Relaxed point defects in FMgBaSb (P4/nmm)

Each is one defect in a periodic cell, named by the atoms that it adds and removes. Nearby atoms may have rearranged, and its site needn't be the most stable one. Unless it was free, the lattice is the bulk crystal's, which may come from another functional.

One Sb vacancy (Ba12F12Mg12Sb11, charge -3), loosely relaxed in r2SCAN+rVV10:
47
Lattice="-4.5957 9.1914 0 -4.5957 0 -9.7054 -9.1914 -9.1914 0" pbc="T T T"
F -14.924 1.151 -9.704
Ba -8.039 -3.449 -8.4
Ba -8.031 5.764 -8.396
Ba -12.637 -8.023 -8.291
Ba -12.653 -3.424 -8.326
Ba -12.644 1.148 -8.317
Ba -8.004 1.143 -8.27
Sb -10.339 -5.682 -6.663
Sb -5.766 3.497 -6.698
Sb -5.705 -1.17 -6.632
Sb -15.013 -1.069 -6.552
Sb -10.358 -1.117 -6.567
Sb -10.337 3.423 -6.572
Mg -10.371 -3.445 -4.913
Mg -7.96 -1.113 -4.916
Mg -12.742 -1.041 -4.866
Mg -7.949 3.337 -4.896
Mg -12.715 3.388 -4.909
Mg -10.272 5.74 -4.905
Mg -5.781 5.76 -4.936
Mg -12.654 -5.82 -4.766
Mg -10.33 1.154 -4.773
Mg -3.461 -1.067 -4.479
Mg -5.365 1.109 -4.512
Mg -10.786 -8.032 -4.339
Sb -8.03 -3.457 -3.215
Sb -12.654 -3.379 -3.173
Sb -7.997 1.105 -3.148
Sb -12.64 1.188 -3.128
Sb -8.025 5.577 -3.126
Ba -5.728 3.385 -1.464
Ba -10.333 -5.732 -1.403
Ba -10.331 -1.101 -1.434
Ba -5.74 -1.149 -1.427
Ba -10.338 3.419 -1.383
Ba -5.744 8.034 -1.372
F -10.328 -3.402 -0.086
F -5.756 -3.434 -0.057
F -3.462 -1.098 -0.067
F -3.458 3.364 -0.11
F -5.743 5.655 -0.056
F -8.044 -5.716 -0.018
F -12.599 -1.098 -0.038
F -8.054 -1.127 -0.023
F -5.679 1.125 -0.041
F -1.182 1.151 -0.039
F -8.007 3.411 -0.027

One Sb vacancy (Ba12F12Mg12Sb11, charge -1, atomic moments summing to 0.5 μB), relaxed in r2SCAN+rVV10:
47
Lattice="-4.5957 9.1914 0 -4.5957 0 -9.7054 -9.1914 -9.1914 0" pbc="T T T"
Ba -8.043 -3.43 -8.369
Ba -12.632 1.147 -8.355
Ba -8.028 5.736 -8.358
Ba -12.651 -8.041 -8.34
Ba -12.645 -3.448 -8.318
Ba -8.017 1.148 -8.29
Sb -10.357 -5.754 -6.597
Sb -14.961 -1.132 -6.578
Sb -10.345 -1.136 -6.569
Sb -5.711 -1.141 -6.587
Sb -10.336 3.435 -6.571
Sb -5.744 3.436 -6.594
Mg -10.367 -3.459 -4.885
Mg -12.682 -1.101 -4.865
Mg -8.005 -1.122 -4.881
Mg -12.669 3.415 -4.885
Mg -8.005 3.404 -4.859
Mg -5.75 5.746 -4.892
Mg -10.304 5.752 -4.881
Mg -10.34 1.15 -4.812
Mg -10.534 -8.034 -4.673
Mg -12.646 -5.858 -4.726
Mg -3.442 -1.024 -4.686
Mg -5.55 1.146 -4.679
Sb -8.039 -3.45 -3.187
Sb -12.642 -3.414 -3.147
Sb -8.029 1.138 -3.126
Sb -12.649 1.161 -3.124
Sb -8.033 5.71 -3.139
Ba -10.337 -5.73 -1.402
Ba -5.75 -1.153 -1.403
Ba -10.342 -1.139 -1.377
Ba -10.346 3.443 -1.365
Ba -5.744 3.442 -1.406
Ba -5.736 8.035 -1.399
F -3.447 -1.089 -0.073
F -5.676 1.143 -0.058
F -1.204 1.148 -0.078
F -3.449 3.387 -0.074
F -8.055 -5.731 -0.012
F -10.328 -3.449 -0.029
F -5.755 -3.433 -0.017
F -8.038 -1.15 -0.013
F -12.642 -1.148 -0.015
F -10.34 1.148 -0.004
F -8.028 3.455 -0.011
F -5.741 5.725 -0.023

One Sb vacancy (Ba12F12Mg12Sb11, charge -2, atomic moments summing to 0.3 μB), relaxed in r2SCAN+rVV10:
47
Lattice="-4.5957 9.1914 0 -4.5957 0 -9.7054 -9.1914 -9.1914 0" pbc="T T T"
Ba -8.043 -3.435 -8.36
Ba -8.03 5.749 -8.387
Ba -12.639 -8.034 -8.319
Ba -12.649 -3.444 -8.322
Ba -12.639 1.14 -8.334
Ba -8.013 1.152 -8.286
Sb -5.786 3.476 -6.688
Sb -10.382 -5.769 -6.565
Sb -14.956 -1.118 -6.618
Sb -10.345 -1.135 -6.561
Sb -5.691 -1.14 -6.564
Sb -10.344 3.433 -6.576
Mg -10.376 -3.47 -4.884
Mg -12.706 -1.081 -4.869
Mg -7.994 -1.116 -4.885
Mg -12.679 3.398 -4.88
Mg -7.987 3.385 -4.883
Mg -10.29 5.753 -4.885
Mg -5.764 5.756 -4.937
Mg -10.328 1.151 -4.8
Mg -12.716 -5.884 -4.719
Mg -3.398 -0.982 -4.596
Mg -5.53 1.189 -4.631
Mg -10.583 -8.07 -4.52
Sb -12.654 -3.413 -3.165
Sb -8.035 -3.449 -3.187
Sb -8.028 5.674 -3.154
Sb -8.026 1.125 -3.134
Sb -12.611 1.167 -3.119
Ba -10.337 -5.749 -1.401
Ba -10.328 -1.129 -1.395
Ba -5.731 -1.143 -1.43
Ba -10.337 3.446 -1.375
Ba -5.758 3.422 -1.431
Ba -5.733 8.032 -1.39
F -10.323 -3.439 -0.067
F -3.45 -1.099 -0.067
F -5.679 1.133 -0.055
F -1.188 1.141 -0.056
F -3.466 3.375 -0.112
F -8.048 -5.726 -0.019
F -5.749 -3.422 -0.02
F -12.616 -1.127 -0.025
F -8.02 -1.145 -0.032
F -10.329 1.156 -0.006
F -8.035 3.447 -0.001
F -5.759 5.697 -0.018

One interstitial F atom (Ba12F13Mg12Sb12, charge +1), loosely relaxed in r2SCAN+rVV10:
49
Lattice="-4.5957 9.1914 0 -4.5957 0 -9.7054 -9.1914 -9.1914 0" pbc="T T T"
F -14.966 1.075 -9.699
Ba -8.091 -3.542 -8.456
Ba -12.669 -8.114 -8.368
Ba -12.618 -3.527 -8.432
Ba -12.649 1.115 -8.399
Ba -8.064 1.075 -8.386
Ba -8.07 5.662 -8.413
F -10.114 -5.529 -8.269
Sb -14.941 -1.242 -6.664
Sb -10.34 -1.278 -6.63
Sb -5.784 -1.235 -6.645
Sb -10.382 3.373 -6.61
Sb -5.814 3.386 -6.624
Sb -10.396 -5.885 -6.189
Mg -8.089 7.953 -4.95
Mg -12.632 -1.25 -4.935
Mg -8.041 -1.222 -4.888
Mg -10.337 1.038 -4.903
Mg -5.802 1.062 -4.932
Mg -8.089 3.392 -4.858
Mg -10.355 5.696 -4.893
Mg -5.807 5.711 -4.892
Mg -12.868 -5.747 -4.832
Mg -10.328 -3.414 -4.757
Mg -14.902 0.839 -4.823
Mg -12.517 3.393 -4.761
Sb -12.634 1.047 -3.162
Sb -8.064 1.083 -3.17
Sb -3.436 1.105 -3.243
Sb -8.074 5.712 -3.164
Sb -12.676 -3.483 -3.147
Sb -8.029 -3.493 -3.114
Ba -10.356 -5.816 -1.393
Ba -5.76 -1.161 -1.424
Ba -5.741 3.381 -1.423
Ba -5.77 7.975 -1.36
Ba -10.352 -1.203 -1.345
Ba -10.337 3.394 -1.325
F -5.777 -3.398 -0.126
F -3.467 -1.198 -0.051
F -7.959 3.36 -0.11
F -5.765 5.665 -0.052
F -8.086 -5.835 -0.015
F -10.342 -3.52 -0.033
F -12.66 -1.198 -0.024
F -8.052 -1.187 -0.01
F -5.753 1.092 -0.035
F -1.163 1.084 -0.031
F -3.461 3.367 -0.047

One interstitial Sb atom (Ba12F12Mg12Sb13, charge +1), loosely relaxed in r2SCAN+rVV10:
49
Lattice="-4.5957 9.1914 0 -4.5957 0 -9.7054 -9.1914 -9.1914 0" pbc="T T T"
F -10.281 -3.468 -9.675
F -14.875 -3.43 -9.686
F -12.611 -1.193 -9.671
F -7.985 3.533 -9.656
F -7.999 -1.236 -9.643
F -10.356 1.135 -9.639
Ba -17.018 1.171 -9.587
F -12.622 3.463 -9.649
F -10.322 5.748 -9.644
Ba -7.972 1.15 -8.438
Ba -12.594 -3.465 -8.318
Ba -8.018 -3.474 -8.291
Ba -12.609 1.132 -8.304
Ba -7.995 5.787 -8.327
Sb -10.404 -5.799 -6.555
Sb -10.298 -1.148 -6.605
Sb -5.668 3.43 -6.559
Sb -10.269 3.455 -6.6
Sb -14.999 -1.134 -6.536
Sb -5.67 -1.134 -6.55
Sb -3.644 1.129 -6.504
Mg -10.335 -3.445 -4.9
Mg -12.612 -1.126 -4.906
Mg -8.003 -1.11 -4.872
Mg -10.274 1.15 -4.911
Mg -12.607 3.437 -4.924
Mg -7.987 3.388 -4.861
Mg -10.248 5.728 -4.86
Mg -5.697 5.742 -4.829
Mg -10.404 -8.045 -4.68
Mg -12.632 -5.768 -4.634
Mg -3.434 -1.126 -4.62
Mg -5.701 1.139 -4.549
Sb -7.983 -3.447 -3.238
Sb -12.578 1.16 -3.247
Sb -12.608 -3.389 -3.147
Sb -8.039 1.143 -3.11
Sb -7.97 5.687 -3.126
Sb -3.44 1.146 -2.767
Ba -10.164 -1.27 -1.499
Ba -10.181 3.57 -1.485
Ba -10.38 -5.63 -1.423
Ba -5.78 7.943 -1.38
Ba -5.724 -1.168 -1.27
Ba -5.722 3.45 -1.246
F -7.984 -5.496 -0.262
F -9.953 1.134 -0.305
F -12.565 -1.351 -0.232
F -1.171 1.16 -0.155

One interstitial Sb atom (Ba12F12Mg12Sb13, charge +3), loosely relaxed in r2SCAN+rVV10:
49
Lattice="-4.5957 9.1914 0 -4.5957 0 -9.7054 -9.1914 -9.1914 0" pbc="T T T"
F -14.943 -3.426 -9.669
F -12.685 -1.121 -9.655
F -14.93 1.149 -9.678
F -8.167 -1.128 -9.594
F -10.327 5.587 -9.552
F -5.73 1.325 -9.548
F -17.014 -1.151 -9.423
Ba -12.615 -3.445 -8.411
Ba -12.604 1.198 -8.391
Ba -12.571 -7.928 -8.291
Ba -8.104 -3.509 -8.331
Ba -8.138 1.227 -8.322
Ba -7.999 5.619 -8.273
Sb -10.339 -5.641 -6.634
Sb -10.293 -1.135 -6.644
Sb -5.863 -1.146 -6.634
Sb -5.749 3.365 -6.625
Sb -14.936 -1.139 -6.53
Sb -10.371 3.442 -6.545
Mg -10.314 -7.779 -4.987
Mg -12.411 -1.15 -4.973
Mg -3.705 -1.145 -5.03
Mg -5.756 5.5 -4.958
Mg -12.637 -5.719 -4.934
Mg -8.041 -5.694 -4.853
Mg -10.306 -3.411 -4.858
Mg -5.815 -3.445 -4.887
Mg -10.318 1.147 -4.875
Mg -5.813 1.137 -4.872
Mg -8.072 3.41 -4.868
Mg -8.081 -1.14 -4.812
Sb -5.792 8.07 -3.608
Sb -12.696 1.12 -3.153
Sb -3.403 1.143 -3.192
Sb -8.025 5.796 -3.185
Sb -12.697 -3.426 -3.148
Sb -8.055 -3.44 -3.101
Sb -8.048 1.161 -3.11
Ba -10.344 3.441 -1.358
Ba -5.764 3.457 -1.372
Ba -10.337 -5.716 -1.332
Ba -10.337 -1.14 -1.345
Ba -5.772 -1.135 -1.325
Ba -5.684 8.059 -0.493
F -5.744 -3.46 -0.051
F -8.028 -5.735 -0.027
F -5.755 1.183 -0.042
F -8.056 3.459 -0.046
F -3.464 3.454 -0.049

One interstitial Sb atom (Ba12F12Mg12Sb13, charge -1), loosely relaxed in r2SCAN+rVV10:
49
Lattice="-4.5957 9.1914 0 -4.5957 0 -9.7054 -9.1914 -9.1914 0" pbc="T T T"
F -12.466 -5.756 -9.659
F -10.303 -3.561 -9.676
F -12.694 -1.151 -9.671
F -10.34 1.095 -9.696
F -5.683 1.117 -9.679
F -12.713 3.408 -9.662
F -8.056 -1.261 -9.57
F -17.066 -1.175 -9.645
F -8.05 3.447 -9.585
F -10.324 5.662 -9.58
Ba -12.53 -8.059 -8.354
Ba -8.037 1.103 -8.38
Ba -7.965 5.687 -8.352
Ba -8.05 -3.514 -8.252
Ba -12.58 -3.435 -8.347
Ba -12.623 1.124 -8.307
Sb -14.819 -1.157 -6.681
Sb -5.767 -1.18 -6.704
Sb -5.736 3.401 -6.734
Sb -10.23 -5.773 -6.634
Sb -10.316 -1.154 -6.551
Sb -10.324 3.371 -6.572
Mg -8.004 7.663 -5.362
Mg -12.6 -5.443 -5.298
Mg -7.959 -1.162 -4.868
Mg -7.947 3.293 -4.92
Mg -10.322 5.673 -4.892
Mg -5.695 5.715 -4.884
Mg -10.292 -3.45 -4.836
Mg -12.654 -1.077 -4.826
Mg -10.311 1.118 -4.796
Mg -12.639 3.386 -4.813
Mg -10.516 -8.071 -4.685
Mg -5.449 1.088 -4.724
Sb -7.994 -3.47 -3.15
Sb -12.612 -3.328 -3.171
Sb -7.921 1.069 -3.156
Sb -8 5.524 -3.243
Sb -3.378 -0.28 -3.104
Sb -12.661 1.159 -3.08
Sb -3.401 2.416 -3.057
Ba -10.299 -1.135 -1.422
Ba -10.284 3.402 -1.43
Ba -5.812 -1.282 -1.192
Ba -5.843 3.468 -1.214
Ba -10.21 -5.689 -1.142
Ba -5.613 7.928 -1.11
F -10.269 -3.365 -0.003
F -10.275 1.137 -0.043

One interstitial Sb atom (Ba12F12Mg12Sb13, charge -3), loosely relaxed in r2SCAN+rVV10:
49
Lattice="-4.5957 9.1914 0 -4.5957 0 -9.7054 -9.1914 -9.1914 0" pbc="T T T"
F -8.12 3.391 -9.695
Ba -12.69 -8.113 -8.648
Ba -12.635 -3.417 -8.576
Ba -12.549 1.16 -8.518
Ba -8.089 5.625 -8.355
Ba -7.999 -3.344 -8.343
Ba -8.07 1.115 -8.34
Sb -14.909 -1.696 -6.965
Sb -10.358 -5.094 -6.857
Sb -5.678 -1.158 -6.557
Sb -5.67 3.314 -6.639
Sb -10.441 -1.019 -6.53
Sb -10.449 3.435 -6.544
Sb -14.964 1.231 -6.327
Mg -12.334 -5.891 -4.887
Mg -8.063 -1.119 -4.897
Mg -5.676 1.121 -4.888
Mg -8.03 3.42 -4.949
Mg -5.667 5.614 -4.918
Mg -10.358 5.733 -4.873
Mg -7.655 8.179 -4.905
Mg -8.4 -5.86 -4.843
Mg -10.424 -3.282 -4.785
Mg -13.01 -1.01 -4.835
Mg -10.419 1.195 -4.808
Mg -10.321 -8.113 -3.777
Sb -8.055 -3.433 -3.151
Sb -8.036 1.169 -3.176
Sb -8.018 5.733 -3.234
Sb -12.675 -3.473 -3.131
Sb -3.671 1.16 -2.911
Sb -12.405 1.178 -2.819
Ba -5.732 -1.144 -1.504
Ba -10.409 -5.748 -1.359
Ba -5.765 3.473 -1.431
Ba -5.791 7.921 -1.392
Ba -10.344 -1.206 -1.332
Ba -10.278 3.527 -1.34
F -8.047 -5.729 -0.093
F -10.42 -3.523 -0.147
F -5.656 -3.313 -0.141
F -12.708 -1.305 -0.059
F -7.971 -1.105 -0.148
F -5.685 1.146 -0.058
F -1.273 1.086 -0.092
F -10.256 1.166 -0.083
F -3.482 -1.147 -0.024
F -7.983 3.516 -0.041
F -5.766 5.696 -0.01

One interstitial Sb atom (Ba12F12Mg12Sb13, charge +2, atomic moments summing to 0.5 μB), loosely relaxed in r2SCAN+rVV10:
49
Lattice="-4.5957 9.1914 0 -4.5957 0 -9.7054 -9.1914 -9.1914 0" pbc="T T T"
F -17.026 -1.152 -9.454
F -8.22 -1.131 -9.52
F -5.749 1.358 -9.504
F -10.342 5.545 -9.498
Ba -12.609 -3.435 -8.45
Ba -12.608 1.187 -8.424
Ba -12.542 -7.905 -8.314
Ba -8.13 -3.524 -8.278
Ba -8.157 1.24 -8.27
Ba -7.965 5.601 -8.287
Sb -14.897 -1.138 -6.777
Sb -10.354 -5.65 -6.598
Sb -10.327 -1.136 -6.606
Sb -5.852 -1.147 -6.56
Sb -5.731 3.374 -6.599
Sb -10.373 3.444 -6.508
Mg -14.907 1.249 -5.066
Mg -5.723 5.654 -5.053
Mg -8.123 8.049 -5.14
Mg -12.571 -1.143 -5.022
Mg -12.637 -5.719 -4.897
Mg -5.8 -3.431 -4.855
Mg -8.036 3.42 -4.864
Mg -8.077 -5.714 -4.828
Mg -10.35 -3.389 -4.836
Mg -8.101 -1.136 -4.799
Mg -10.353 1.132 -4.84
Mg -5.783 1.124 -4.845
Sb -5.844 8.051 -3.371
Sb -3.391 1.132 -3.198
Sb -8.004 5.797 -3.207
Sb -12.714 -3.416 -3.141
Sb -8.071 -3.435 -3.103
Sb -12.715 1.107 -3.146
Sb -8.049 1.166 -3.106
Ba -10.347 -5.748 -1.374
Ba -5.73 -1.129 -1.371
Ba -10.336 3.468 -1.406
Ba -5.765 3.47 -1.387
Ba -10.338 -1.139 -1.322
Ba -5.712 8.055 -0.281
F -8.019 -5.729 -0.062
F -5.721 -3.452 -0.065
F -5.736 1.189 -0.05
F -10.346 -3.484 -0.026
F -8.015 -1.119 -0.035
F -10.33 1.209 -0.039
F -3.468 3.433 -0.047
F -8.062 3.475 -0.048

One interstitial Ba atom (Ba13F12Mg12Sb12, charge +2), loosely relaxed in r2SCAN+rVV10:
49
Lattice="-4.5957 9.1914 0 -4.5957 0 -9.7054 -9.1914 -9.1914 0" pbc="T T T"
F -8.022 -1.173 -9.662
F -10.305 1.137 -9.66
F -8.014 3.476 -9.671
F -10.323 5.725 -9.663
F -14.891 -3.44 -9.639
F -10.273 -3.448 -9.647
F -12.589 -1.156 -9.626
F -12.594 3.441 -9.63
Ba -12.574 -3.451 -8.287
Ba -7.997 -3.456 -8.277
Ba -12.593 1.144 -8.287
Ba -8.021 1.147 -8.32
Ba -8.009 5.752 -8.302
Ba -12.508 -8.065 -6.857
Sb -10.258 -1.177 -6.589
Sb -10.258 3.463 -6.599
Sb -14.838 -1.213 -6.453
Sb -5.712 -1.166 -6.499
Sb -5.716 3.458 -6.504
Sb -10.245 -5.713 -6.441
Mg -10.169 1.141 -4.981
Mg -12.503 -1.207 -4.883
Mg -12.502 3.511 -4.85
Mg -10.244 -3.404 -4.797
Mg -8.007 -1.166 -4.801
Mg -8.024 3.435 -4.834
Mg -10.301 5.717 -4.832
Mg -5.696 5.712 -4.774
Mg -12.597 -5.6 -4.699
Mg -14.749 1.134 -4.654
Mg -5.839 1.144 -4.697
Mg -8.018 7.89 -4.692
Sb -12.404 1.142 -3.314
Sb -3.42 1.14 -3.161
Sb -12.596 -3.374 -3.065
Sb -7.958 -3.444 -3.089
Sb -8.042 1.154 -3.068
Sb -8.003 5.669 -3.076
Ba -10.464 -5.558 -1.447
Ba -10.165 -1.237 -1.371
Ba -10.18 3.555 -1.373
Ba -5.873 7.873 -1.415
Ba -5.718 -1.15 -1.277
Ba -5.718 3.42 -1.272
F -1.441 1.15 -0.298
Ba -8.161 -8.004 -0.225
F -8.016 -5.517 -0.19
F -12.617 -1.303 -0.138
F -10.231 1.146 -0.03

One interstitial Ba atom (Ba13F12Mg12Sb12, charge +1, atomic moments summing to 0.4 μB), loosely relaxed in r2SCAN+rVV10:
49
Lattice="-4.5957 9.1914 0 -4.5957 0 -9.7054 -9.1914 -9.1914 0" pbc="T T T"
F -10.277 -3.44 -9.654
F -8.022 -1.17 -9.671
F -8.01 3.472 -9.675
F -10.316 5.72 -9.673
F -14.884 -3.441 -9.644
F -12.581 -1.162 -9.625
F -10.298 1.138 -9.645
F -12.585 3.44 -9.634
Ba -12.575 -3.455 -8.284
Ba -7.996 -3.451 -8.291
Ba -12.598 1.143 -8.285
Ba -7.972 1.146 -8.328
Ba -8.003 5.746 -8.307
Ba -12.545 -8.07 -6.771
Sb -10.265 -1.16 -6.569
Sb -10.271 3.464 -6.578
Sb -10.251 -5.671 -6.466
Sb -14.856 -1.228 -6.45
Sb -5.735 -1.199 -6.524
Sb -5.718 3.467 -6.493
Mg -12.531 -1.19 -4.862
Mg -10.208 1.152 -4.937
Mg -10.249 -3.406 -4.797
Mg -8 -1.166 -4.811
Mg -8.022 3.44 -4.827
Mg -12.535 3.51 -4.841
Mg -10.306 5.722 -4.824
Mg -5.7 5.714 -4.76
Mg -12.586 -5.599 -4.693
Mg -5.83 1.129 -4.715
Mg -14.784 1.163 -4.705
Mg -8.044 7.885 -4.694
Sb -12.465 1.154 -3.27
Sb -3.426 1.143 -3.166
Sb -12.592 -3.375 -3.059
Sb -7.961 -3.435 -3.093
Sb -8.043 1.15 -3.078
Sb -8.014 5.668 -3.056
Ba -10.438 -5.581 -1.449
Ba -10.158 -1.244 -1.389
Ba -10.187 3.546 -1.37
Ba -5.852 7.894 -1.417
Ba -5.717 -1.143 -1.283
Ba -5.711 3.415 -1.279
F -1.429 1.156 -0.351
F -8.022 -5.512 -0.2
F -12.598 -1.334 -0.168
Ba -8.103 -8.019 -0.121
F -10.129 1.13 -0.133

One interstitial Mg atom (Ba12F12Mg13Sb12, charge +2), loosely relaxed in r2SCAN+rVV10:
49
Lattice="-4.5957 9.1914 0 -4.5957 0 -9.7054 -9.1914 -9.1914 0" pbc="T T T"
F -12.23 -5.754 -9.593
F -10.343 -3.883 -9.585
F -14.939 1.55 -9.574
F -13.066 3.431 -9.574
Mg -10.356 -5.76 -8.947
Ba -8.044 1.153 -8.395
Ba -8.04 5.731 -8.39
Ba -12.728 -8.133 -8.288
Ba -12.73 -3.373 -8.297
Ba -7.962 -3.377 -8.286
Ba -12.558 1.064 -8.265
Sb -10.346 -1.207 -6.609
Sb -14.953 -1.122 -6.597
Sb -5.742 -1.14 -6.611
Sb -10.351 3.44 -6.562
Sb -5.707 3.438 -6.618
Sb -10.397 -5.746 -6.336
Mg -5.735 -3.396 -4.919
Mg -12.657 -1.168 -4.869
Mg -8.034 -1.155 -4.9
Mg -3.457 -1.14 -4.867
Mg -10.334 1.077 -4.928
Mg -5.729 1.135 -4.88
Mg -12.637 3.446 -4.86
Mg -7.98 3.442 -4.95
Mg -5.735 5.759 -4.889
Mg -10.378 -8.112 -4.783
Mg -10.375 -3.386 -4.775
Mg -12.732 -5.741 -4.746
Sb -8.049 -3.419 -3.151
Sb -12.638 1.116 -3.161
Sb -8.02 1.124 -3.193
Sb -8.023 5.749 -3.189
Sb -12.666 -3.423 -3.092
Sb -3.483 1.132 -3.096
Ba -10.321 3.445 -2.12
Ba -5.752 -1.185 -1.35
Ba -5.757 8.033 -1.356
Ba -10.315 -5.743 -1.346
Ba -10.35 -1.097 -1.336
Ba -5.792 3.436 -1.343
F -10.324 -3.44 -0.033
F -3.473 -1.177 -0.003
F -12.634 -1.136 -0.007
F -8.051 -1.136 -0.002
F -5.778 1.139 -0.012
F -1.135 1.16 -0.021
F -3.459 3.444 -0.038
F -5.772 5.711 -0.004

F in place of one Sb atom (Ba12F13Mg12Sb11, charge +1, atomic moments summing to 0.2 μB), loosely relaxed in r2SCAN+rVV10:
48
Lattice="-4.5957 9.1914 0 -4.5957 0 -9.7054 -9.1914 -9.1914 0" pbc="T T T"
F -12.653 -5.73 -9.664
F -10.36 -3.427 -9.668
F -17.248 -1.2 -9.671
F -12.662 -1.17 -9.671
F -14.953 1.135 -9.704
F -12.653 3.494 -9.679
F -10.338 5.738 -9.653
F -14.934 -3.468 -9.644
Ba -12.653 -8.057 -8.378
Ba -12.625 1.153 -8.384
Ba -12.637 -3.448 -8.275
Ba -8.059 -3.406 -8.317
Ba -8.056 1.15 -8.284
Ba -8.042 5.701 -8.29
Sb -10.318 -5.736 -6.611
Sb -14.95 -1.175 -6.54
Sb -10.367 -1.147 -6.533
Sb -5.751 -1.112 -6.54
Sb -5.737 3.394 -6.508
Sb -10.35 3.461 -6.533
Mg -14.789 1.155 -5.013
Mg -12.594 -5.972 -4.858
Mg -8.045 -5.728 -4.83
Mg -10.345 -3.486 -4.842
Mg -5.742 -3.404 -4.828
Mg -12.647 -1.208 -4.81
Mg -8.083 -1.14 -4.811
Mg -3.456 -0.928 -4.817
Mg -5.897 1.135 -4.791
Mg -10.385 1.155 -4.822
Mg -8.075 3.484 -4.796
Mg -5.751 5.721 -4.824
F -2.852 1.266 -4.355
Sb -12.631 -3.598 -3.136
Sb -8.05 -3.443 -3.115
Sb -12.719 1.122 -3.101
Sb -8.117 1.176 -3.058
Sb -8.043 5.881 -3.119
Ba -10.312 -5.707 -1.294
Ba -10.358 -1.178 -1.326
Ba -5.797 -1.164 -1.332
Ba -10.361 3.472 -1.317
Ba -5.798 3.474 -1.321
Ba -5.719 7.984 -1.301
F -1.222 1.134 -0.069
F -3.456 -1.085 -0.045
F -5.695 1.155 -0.048
F -3.459 3.392 -0.035

F in place of one Ba atom (Ba11F13Mg12Sb12, charge -1), loosely relaxed in r2SCAN+rVV10:
48
Lattice="-4.5957 9.1914 0 -4.5957 0 -9.7054 -9.1914 -9.1914 0" pbc="T T T"
F -8.109 3.432 -9.665
F -14.96 -3.498 -9.618
F -10.33 -3.482 -9.634
F -17.268 -1.536 -9.643
F -12.62 -1.167 -9.585
F -8.057 -1.153 -9.629
F -10.342 1.171 -9.638
F -12.622 3.447 -9.646
F -10.368 5.678 -9.639
Ba -12.656 -3.521 -8.316
Ba -8.038 -3.459 -8.313
Ba -8.032 1.151 -8.268
Ba -12.623 1.156 -8.237
Ba -8.074 5.643 -8.201
Sb -15.007 -1.207 -6.612
Sb -10.314 -1.196 -6.552
Sb -5.77 -1.207 -6.563
Sb -5.763 3.446 -6.522
Sb -10.292 -5.735 -6.442
Sb -10.357 3.44 -6.44
Mg -10.628 -8.122 -5.005
Mg -12.696 -1.257 -4.978
Mg -3.498 -1.17 -4.863
Mg -10.24 1.083 -4.852
Mg -5.739 1.123 -4.921
Mg -12.683 -5.724 -4.826
Mg -8.029 -5.443 -4.802
Mg -8.017 -1.17 -4.822
Mg -8.017 3.472 -4.753
Mg -5.787 5.753 -4.818
Mg -10.353 -3.402 -4.726
Mg -5.741 -3.393 -4.731
Sb -12.762 1.225 -3.526
Sb -12.676 -3.392 -3.092
Sb -8.032 1.128 -3.106
Sb -3.52 1.137 -3.122
Sb -8.061 -3.337 -2.996
Sb -8.045 5.788 -3.049
F -12.569 0.577 -1.567
Ba -10.355 -5.76 -1.256
Ba -5.768 3.446 -1.34
Ba -5.756 -1.143 -1.248
Ba -10.38 3.389 -1.249
Ba -5.65 8.093 -1.151
Ba -10.456 -1.084 -1.074
F -8.061 -5.567 -0.139
F -1.451 1.182 -0.124
F -10.041 1.199 -0.04

F in place of one Ba atom (Ba11F13Mg12Sb12, charge -3), relaxed in r2SCAN+rVV10:
48
Lattice="-4.5957 9.1914 0 -4.5957 0 -9.7054 -9.1914 -9.1914 0" pbc="T T T"
F -8.085 -1.204 -9.655
F -10.339 1.109 -9.672
F -10.364 5.673 -9.7
F -15.003 -3.434 -9.569
F -10.238 -3.396 -9.597
F -12.574 -1.184 -9.618
F -12.57 3.403 -9.619
F -8.108 3.405 -9.635
Ba -8.019 -3.49 -8.299
Ba -8.064 5.695 -8.28
Ba -12.571 1.12 -8.189
Ba -8.097 1.108 -8.223
Ba -12.632 -3.32 -8.06
Sb -10.344 -5.752 -6.61
Sb -14.982 -1.169 -6.574
Sb -5.725 -1.191 -6.597
Sb -5.761 3.429 -6.591
Sb -10.312 -1.164 -6.517
Sb -10.323 3.433 -6.5
Mg -12.639 -5.796 -4.905
Mg -12.675 -1.2 -4.853
Mg -7.996 -1.178 -4.854
Mg -14.983 1.131 -4.928
Mg -5.711 1.12 -4.933
Mg -8.054 8.032 -4.865
Mg -8.071 -5.756 -4.832
Mg -10.318 -3.494 -4.828
Mg -5.753 -3.451 -4.813
Mg -10.328 1.122 -4.788
Mg -8.017 3.442 -4.8
Mg -5.762 5.726 -4.832
Sb -12.677 1.086 -3.256
Sb -12.621 -3.523 -3.158
Sb -8.05 -3.436 -3.164
Sb -3.467 1.127 -3.162
Sb -7.993 1.124 -3.147
Sb -8.058 5.735 -3.086
Ba -5.756 -1.211 -1.316
Ba -5.739 3.4 -1.347
Ba -5.706 8.061 -1.264
Ba -10.387 -1.177 -1.206
Ba -10.111 -5.903 -1.005
Ba -10.568 3.257 -1
F -8.05 -7.231 -0.345
F -8.024 -4.681 -0.306
F -12.669 -1.516 -0.146
F -9.864 1.006 -0.081
F -1.615 1.026 -0.104
